Relaxed crystal structures

LiGaSe2 (R32), relaxed in PBE:
{"group": "R32", "cell": {"a": 10.289, "c": 11.823}, "sites": [["Li", "9d", 0.7479, 0, 0], ["Ga", "9e", 0.2344, 0, 0.5], ["Se", "9d", 0.2652, 0, 0], ["Se", "9e", 0.7625, 0, 0.5]]}

BeGa2Se4 (I-4), relaxed in PBE:
{"group": "I-4", "cell": {"a": 5.416, "c": 10.979}, "sites": [["Be", "2a", 0, 0, 0], ["Ga", "2b", 0, 0, 0.5], ["Ga", "2c", 0, 0.5, 0.25], ["Se", "8g", 0.2501, 0.2198, 0.1258]]}

CsGaSe2 (I-4), relaxed in PBE:
{"group": "I-4", "cell": {"a": 8.857, "c": 16.955}, "sites": [["Cs", "2b", 0, 0, 0.5], ["Cs", "8g", 0.3433, 0.2145, 0.1602], ["Ga", "2c", 0, 0.5, 0.25], ["Ga", "8g", 0.9154, 0.1993, 0.0798], ["Se", "4e", 0, 0, 0.1693], ["Se", "8g", 0.113, 0.3056, -0.0069], ["Se", "8g", 0.799, 0.388, 0.1674]]}

Ga2SeS (R3m), relaxed in PBE:
{"group": "R3m", "cell": {"a": 3.724, "c": 26.981}, "sites": [["Ga", "3a", 0, 0, 0.0466], ["Ga", "3a", 0, 0, 0.9551], ["S", "3a", 0, 0, 0.2498], ["Se", "3a", 0, 0, 0.4248]]}
